Relaxed surfaces of Bi2MoO6 (Pca21)

Miller indices refer to the conventional cell with roughly a = 5.5 Å, b = 16.1 Å, c = 5.5 Å. A slab's termination, or an adsorbate's site, needn't be the most stable one. Unless it was free, the lattice is the bulk crystal's, which may come from another functional.

A (110) slab (16 Bi, 8 Mo and 48 O atoms), relaxed in r2SCAN+rVV10 with the first 26 atoms held:
72
Lattice="5.4733 0 0 0 17.069 0 0 0 24.4869" pbc="T T F"
O 5.066 11.463 10.744
O 3.967 0.476 10.911
Mo 0.009 4.718 10.899
O 1.295 8.973 10.89
Mo 0.009 13.261 10.902
O 1.231 0.447 10.998
O 4.031 8.939 10.991
O 4.973 15.015 11.222
Bi 2.777 15.907 11.745
O 1.378 4.108 11.827
O 5.066 6.242 11.866
Bi 2.826 7.301 11.95
O 1.378 13.181 12.01
O 4.115 3.888 12.477
Bi 0.09 9.768 12.537
O 2.329 10.827 12.621
Bi 0.041 1.162 12.742
O 4.115 12.961 12.659
O 2.236 2.054 13.265
O 1.295 8.13 13.496
O 3.967 16.622 13.489
Mo 2.746 3.808 13.585
O 4.031 8.096 13.597
Mo 2.746 12.351 13.588
O 1.231 16.593 13.576
O 2.329 5.606 13.743
O 2.158 13.082 7.111
O 4.306 5.344 7.495
O 4.402 14.678 7.505
Bi 5.414 2.904 7.704
Bi 0.229 11.781 7.672
O 1.985 3.951 7.965
O 2.281 7.156 8.149
O 4.006 1.284 8.315
Mo 2.954 14.163 8.295
O 1.196 1.315 8.383
Mo 2.849 5.518 8.43
O 1.429 10.227 8.352
O 4.304 10.268 8.517
O 2.237 15.65 8.99
Bi 0.131 8.577 9.101
Bi 5.403 16.822 9.233
O 0.812 13.273 9.276
O 0.839 5.573 9.645
O 3.596 13.21 9.69
Bi 2.697 2.013 9.841
O 5.042 3.202 9.831
O 3.499 5.348 10.098
Bi 2.907 10.688 10.17
Bi 0.17 6.381 14.316
O 0.762 11.721 14.388
Bi 5.434 15.056 14.646
O 2.305 13.867 14.656
O 0.86 3.859 14.797
O 3.576 11.496 14.842
O 3.549 3.796 15.211
Bi 2.666 0.247 15.253
Bi 2.868 8.492 15.386
O 4.974 1.419 15.497
O 1.567 6.801 15.969
O 4.165 6.842 16.135
Mo 0.113 11.551 16.056
O 3.932 15.754 16.104
Mo 0.218 2.906 16.191
O 1.269 15.785 16.172
O 5.017 9.913 16.338
O 4.722 13.118 16.522
Bi 2.966 5.288 16.815
Bi 2.677 14.165 16.783
O 1.665 2.391 16.982
O 1.57 11.725 16.992
O 4.894 3.987 17.376

A (131) slab (32 Bi, 16 Mo and 96 O atoms), relaxed in r2SCAN+rVV10 with the first 55 atoms held:
144
Lattice="7.7427 0 0 3.8784 19.9059 0 0 0 27.0562" pbc="T T F"
O 3.79 14.494 11.144
O 9.459 18.986 11.311
O 3.648 9.483 11.634
Bi 3.975 5.565 11.846
Bi 2.038 2.389 11.948
Mo 1.983 8.942 11.905
Bi 5.962 15.507 11.865
Mo 7.794 18.902 11.91
Bi 7.706 5.483 11.96
O 7.513 8.553 11.967
Mo 5.785 8.901 11.962
Bi 4.025 12.327 11.964
Bi 9.667 15.41 12.001
Mo 3.853 18.862 11.967
Bi 5.769 2.307 12.061
Bi 7.73 12.23 12.099
O 5.581 18.967 12.299
O 3.738 0.746 12.498
O 5.792 10.674 12.5
O 3.81 3.483 12.625
O 7.616 3.407 12.65
O 9.596 13.334 12.694
O 5.8 13.409 12.655
O 7.173 0.492 12.852
O 9.129 10.362 12.934
O 2.19 7.706 13.146
O 11.058 17.662 13.155
O 5.248 8.158 13.478
O 8 18.121 13.477
O 5.675 5.568 13.578
O 7.729 15.527 13.603
O 1.367 5.314 13.932
O 3.323 15.215 14.037
O 1.873 2.316 14.17
O 5.68 2.315 14.25
O 3.863 12.249 14.205
O 7.659 12.235 14.288
O 5.585 16.728 14.455
O 7.517 7.224 14.778
Bi 7.844 3.307 14.991
Mo 5.852 6.683 15.049
Bi 9.831 13.249 15.009
Bi 5.907 0.13 15.092
Bi 3.832 3.225 15.104
O 3.639 6.294 15.111
Mo 1.911 6.643 15.106
Bi 7.894 10.069 15.108
Bi 5.793 13.151 15.145
Mo 3.92 16.643 15.055
Mo 7.722 16.603 15.111
Bi 1.895 0.048 15.206
Bi 3.856 9.971 15.244
O 9.45 16.709 15.443
O 1.919 8.415 15.644
O 3.742 18.394 15.642
O 4.206 1.095 7.277
O 5.352 10.977 7.308
O 9.402 9.926 7.673
O 11.105 19.824 7.8
O 2.002 6.743 7.901
O 3.937 16.698 7.932
O 5.759 6.839 8.046
O 7.769 16.753 8.097
O 1.824 1.22 8.347
Bi 8.102 7.79 8.658
O 7.581 11.637 8.724
Bi 10.074 17.761 8.715
Mo 7.888 1.184 8.836
O 7.579 2.989 8.772
Bi 1.904 4.654 8.839
Bi 5.839 4.775 8.796
O 9.793 12.934 8.767
Bi 7.867 14.697 8.833
Bi 4.045 7.748 8.867
Mo 9.704 11.101 8.932
Mo 5.871 11.203 8.918
Bi 3.878 14.589 8.9
Bi 6.027 17.671 8.885
Mo 4.008 1.255 8.959
O 3.662 10.814 9.288
O 7.728 5.74 9.448
O 5.696 1.266 9.527
O 3.783 5.668 9.542
O 9.733 15.647 9.534
O 3.509 2.87 9.649
O 5.805 15.592 9.582
O 5.361 12.726 9.794
O 5.991 9.673 9.917
O 7.266 19.709 9.922
O 1.756 7.824 10.426
O 3.843 17.823 10.429
O 0.325 0.573 10.508
O 9.055 10.439 10.485
O 5.145 7.487 10.887
O 7.156 17.426 10.949
O 1.771 4.55 11.045
O 5.785 4.597 10.987
O 7.768 14.509 11.025
O 3.737 1.103 15.818
O 7.714 1.2 15.844
O 5.715 11.022 15.855
O 9.686 11.124 15.888
O 7.113 18.095 16.128
O 6.055 5.452 16.25
O 5.196 8.056 16.187
O 7.188 15.411 16.261
O 1.332 5.967 16.638
O 4.096 15.928 16.638
O 1.873 3.354 16.65
O 3.92 13.278 16.701
O 5.156 3.01 17.028
O 7.129 12.912 17.091
O 5.79 0.133 17.295
O 7.743 10.027 17.336
O 1.869 0.097 17.418
O 3.837 10.012 17.446
O 9.456 14.255 17.609
O 3.631 4.895 18.045
Bi 3.911 0.982 18.072
O 7.509 3.943 18.078
Bi 5.875 10.889 18.094
Bi 7.697 0.809 18.183
Bi 4.35 7.622 18.246
Bi 9.653 10.731 18.216
Mo 7.772 14.211 18.248
Bi 9.944 17.454 18.174
Bi 6.304 17.586 18.204
Mo 5.756 4.226 18.3
Mo 1.935 4.321 18.268
Bi 8.009 7.458 18.268
Mo 3.863 14.246 18.316
O 5.617 14.529 18.503
O 7.785 16.069 18.738
O 5.842 6.063 18.776
O 1.864 8.708 18.897
O 5.898 8.845 18.923
O 3.746 18.709 18.886
O 7.864 18.807 18.855
O 3.212 15.787 19.128
O 1.287 5.787 19.216
O 2.093 3.019 19.373
O 3.547 12.947 19.393
O 5.388 3.335 19.701
O 7.913 13.295 19.67

A (111) slab (24 Bi, 12 Mo and 72 O atoms), relaxed in r2SCAN+rVV10 with the first 36 atoms held:
108
Lattice="7.7427 0 0 3.8737 16.6236 0 0 0 25.1088" pbc="T T F"
Bi 7.89 6.638 11.075
Bi 5.907 14.957 11.055
Bi 3.851 6.599 11.238
Bi 9.638 14.924 11.191
O 1.921 7.9 11.306
O 7.679 16.226 11.268
O 11.485 16.165 11.32
O 5.67 1.893 11.362
O 5.717 7.846 11.37
O 3.851 10.22 11.382
O 9.449 11.654 11.717
O 1.362 1.792 11.786
O 7.513 3.88 11.846
O 7.187 10.096 11.902
O 1.914 5.31 12.197
O 7.607 13.645 12.185
Mo 5.847 3.482 12.302
Mo 7.784 11.802 12.304
Mo 1.906 3.466 12.369
Mo 3.843 11.786 12.371
O 3.635 3.145 12.506
O 5.571 12.01 12.639
O 3.299 13.543 12.609
O 5.25 5.185 12.717
O 5.742 15.73 13.139
O 7.727 7.413 13.179
O 9.549 15.76 13.214
O 3.78 7.432 13.262
Bi 0.097 0.334 13.524
Bi 5.953 8.643 13.546
Bi 3.828 0.301 13.661
Bi 9.657 8.604 13.708
O 6.054 2.807 13.917
O 3.306 11.125 13.925
O 7.991 11.672 14.05
O 1.37 3.351 14.054
O 7.852 12.223 6.851
O 1.915 3.509 7.183
Bi 3.949 7.542 7.435
Bi 7.671 7.631 7.399
Bi 9.679 15.818 7.416
Bi 5.638 15.954 7.372
O 7.623 0.423 7.65
O 3.781 0.18 7.695
O 9.714 8.614 7.676
O 5.757 8.736 7.656
O 3.706 14.18 7.653
O 6.007 5.954 7.757
O 5.021 2.971 7.899
O 5.494 11.728 8.029
O 2.76 11.489 8.267
O 3.582 5.371 8.434
Mo 7.516 12.836 8.398
Mo 4.051 12.619 8.521
Mo 5.814 4.34 8.617
Mo 1.975 4.505 8.561
O 8.764 6.067 8.624
O 6.18 14.132 8.575
O 8.854 14.01 8.7
O 7.49 3.814 8.778
O 1.8 0.044 9.425
O 3.873 8.246 9.43
O 7.662 8.342 9.446
O 9.634 16.589 9.405
Bi 3.878 1.18 9.661
Bi 9.73 9.523 9.686
Bi 7.655 1.23 9.846
Bi 5.784 9.532 9.848
O 7.571 11.692 9.775
O 2.169 3.58 10.076
O 5.305 4.446 10.326
O 4.119 12.813 10.297
Bi 4.095 5.688 14.881
Bi 9.775 14.023 14.881
O 1.892 0.966 15.11
O 5.824 7.005 15.07
Bi 5.781 13.901 15.107
O 7.64 15.221 15.136
O 3.747 15.424 15.12
Bi 7.831 5.465 15.194
O 1.932 6.886 15.192
O 7.547 9.199 15.456
O 4.985 0.837 15.682
O 3.234 9.149 15.692
O 5.529 10.767 15.651
O 3.658 3.056 15.756
O 3.758 12.799 16.007
Mo 1.987 2.521 16.146
O 5.9 4.342 16.057
O 7.439 1.89 16.193
Mo 3.827 10.958 16.192
Mo 5.73 2.535 16.268
Mo 7.667 10.951 16.305
O 9.431 11.144 16.318
O 7.164 12.704 16.364
O 1.223 4.135 16.525
O 5.67 15.054 16.94
O 7.725 6.629 17.037
O 4.059 6.668 16.973
Bi 6.12 7.935 16.976
O 9.698 14.988 16.971
Bi 2.295 7.78 17.096
Bi 7.831 16.105 17.086
Bi 3.856 16.173 17.108
O 2.164 1.71 17.662
O 5.349 2.287 17.903
O 7.3 10.343 17.865
O 3.94 10.631 17.853

A (120) slab (24 Bi, 12 Mo and 72 O atoms), relaxed in r2SCAN+rVV10 with the first 62 atoms held:
108
Lattice="5.4733 0 0 0 19.5276 0 0 0 30.7698" pbc="T T F"
O 2.329 13.41 11.824
O 4.973 3.591 11.871
O 0.808 6.012 11.944
O 1.378 15.841 11.86
O 1.231 0.761 12.036
O 3.967 0.813 11.959
O 4.031 10.518 12.039
O 1.295 10.577 11.951
O 3.544 5.746 12.336
Bi 0.09 8.785 12.312
Bi 2.777 18.54 12.329
O 4.115 15.457 12.428
Mo 0.009 4.906 13.075
Mo 2.746 14.622 13.161
O 1.378 4.071 13.808
Bi 0.041 0.988 13.907
Bi 2.826 10.743 13.924
O 0.808 13.781 13.9
O 1.295 9.01 14.197
O 3.967 18.766 14.2
O 4.031 8.95 14.285
O 3.544 13.516 14.292
O 1.231 18.715 14.276
O 4.115 3.686 14.376
O 5.066 6.118 14.412
O 2.236 15.937 14.365
O 2.236 1.709 14.648
O 5.066 11.45 14.717
Bi 2.826 7.117 14.775
Bi 0.041 16.893 14.76
Mo 0.009 13.141 15.347
Mo 2.746 3.315 15.423
Bi 0.09 9.339 15.995
Bi 2.777 19.091 16.01
O 2.329 5.006 16.053
O 4.973 14.747 16.122
O 4.973 0.519 16.405
O 2.329 10.338 16.358
O 1.378 12.769 16.394
O 0.808 2.94 16.478
O 1.295 7.506 16.485
O 3.967 17.269 16.493
O 4.031 7.446 16.573
O 1.231 17.217 16.57
Bi 0.09 5.713 16.846
O 3.544 2.674 16.87
Bi 2.777 15.468 16.863
O 4.115 12.385 16.962
Mo 0.009 1.834 17.609
Mo 2.746 11.55 17.695
O 1.378 0.999 18.342
O 0.808 10.71 18.434
Bi 0.041 17.444 18.441
Bi 2.826 7.671 18.458
O 1.295 5.938 18.731
O 3.967 15.694 18.734
O 4.031 5.878 18.819
O 3.544 10.444 18.826
O 1.231 15.643 18.81
O 4.115 0.615 18.91
O 5.066 3.046 18.946
O 2.236 12.865 18.899
O 2.248 17.478 7.199
O 4.48 18.655 8.255
Mo 3.006 17.822 8.674
O 0.92 16.641 9.348
O 3.955 2.332 9.685
Bi 5.308 3.923 9.685
Bi 2.881 13.855 9.677
O 3.602 16.363 9.656
O 1.187 2.375 9.764
O 2.23 5.174 9.838
O 1.368 12.063 9.761
O 4.023 12.062 9.805
O 2.198 19.018 9.829
O 4.264 7.059 10.032
Bi 0.001 0.438 10.116
Bi 2.686 10.401 10.217
O 5.019 14.4 10.265
Mo 0.017 16.211 10.727
Mo 2.853 6.484 10.853
O 2.028 8.1 11.16
Bi 2.678 2.507 11.418
Bi 0.043 12.452 11.413
O 4.975 17.841 11.424
O 2.239 18.143 19.346
Bi 2.78 4.004 19.357
Bi 5.415 13.949 19.352
O 4.765 8.356 19.61
Mo 0.116 9.972 19.917
Mo 2.754 0.245 20.043
O 2.282 2.055 20.505
Bi 5.422 6.055 20.553
O 1.527 9.397 20.737
Bi 2.738 16.017 20.654
O 4.967 11.282 20.932
O 4.935 16.966 20.941
O 1.287 4.394 20.964
O 4.104 4.392 21.009
O 3.924 14.081 21.006
O 0.865 0.093 21.114
Bi 0.144 2.601 21.093
Bi 2.571 12.533 21.085
O 1.218 14.124 21.085
O 3.657 19.342 21.422
Mo 0.269 18.161 22.096
O 1.743 17.328 22.514
O 4.985 18.506 23.571

A (011) slab (16 Bi, 8 Mo and 48 O atoms), relaxed in r2SCAN+rVV10 with the first 27 atoms held:
72
Lattice="5.4766 0 0 0 17.0679 0 0 0 24.7943" pbc="T T F"
O 1.316 8.09 10.848
O 1.323 16.607 10.786
O 4.061 16.563 10.801
Mo 5.427 3.827 10.934
O 4.054 8.054 10.86
Mo 0.049 12.369 10.931
O 5.168 1.992 11.016
O 5.098 10.575 11.098
O 3.871 4.349 11.6
O 1.606 12.359 11.777
Bi 2.837 1.207 11.854
Bi 2.856 9.759 11.9
O 4.45 13.073 12.138
O 1.026 4.001 12.32
O 2.43 14.754 12.474
O 2.36 6.232 12.569
Bi 0.118 7.367 12.71
Bi 0.099 15.887 12.662
O 1.415 0.417 13.378
O 4.153 0.373 13.393
O 1.422 8.967 13.44
Mo 2.787 4.705 13.526
O 4.161 8.931 13.452
Mo 2.689 13.247 13.523
O 3.047 2.87 13.608
O 3.116 11.453 13.691
O 4.344 5.227 14.192
O 2.348 12.912 7.174
O 2.178 4.181 7.278
O 3.366 10.189 7.633
Bi 0.13 14.199 7.698
Bi 0.1 5.663 7.763
O 2.886 1.393 7.854
O 1.4 15.754 8.217
O 1.39 7.239 8.291
Mo 2.723 11.633 8.328
O 4.216 15.623 8.348
Mo 2.812 3.019 8.432
O 4.177 7.088 8.396
O 4.482 3.545 8.896
Bi 5.446 0.196 9.17
Bi 5.42 8.765 9.23
O 1.226 11.262 9.223
O 3.932 12.321 9.462
O 0.445 13.814 9.79
O 1.758 3.031 9.861
O 0.403 5.327 9.908
Bi 2.687 6.549 9.992
Bi 2.708 15.044 9.966
O 1.091 13.132 14.288
Bi 5.373 2.238 14.521
Bi 5.4 10.739 14.555
O 3.736 14.058 14.702
O 1.822 4.609 15.083
O 0.502 7.064 15.081
O 0.464 15.573 15.141
Bi 2.643 16.919 15.144
Bi 2.7 8.376 15.208
O 1.447 1.571 15.888
O 3.983 1.448 15.959
O 1.604 10.204 15.951
O 4.163 9.796 16.104
O 4.727 12.273 16.132
Mo 0.075 14.07 16.135
O 4.874 3.825 16.191
Mo 5.383 5.729 16.205
Bi 2.81 3.124 16.665
O 3.902 6.379 16.804
O 1.59 13.482 16.848
Bi 3.011 11.383 17.05
O 4.657 14.723 17.419
O 0.998 5.721 17.517
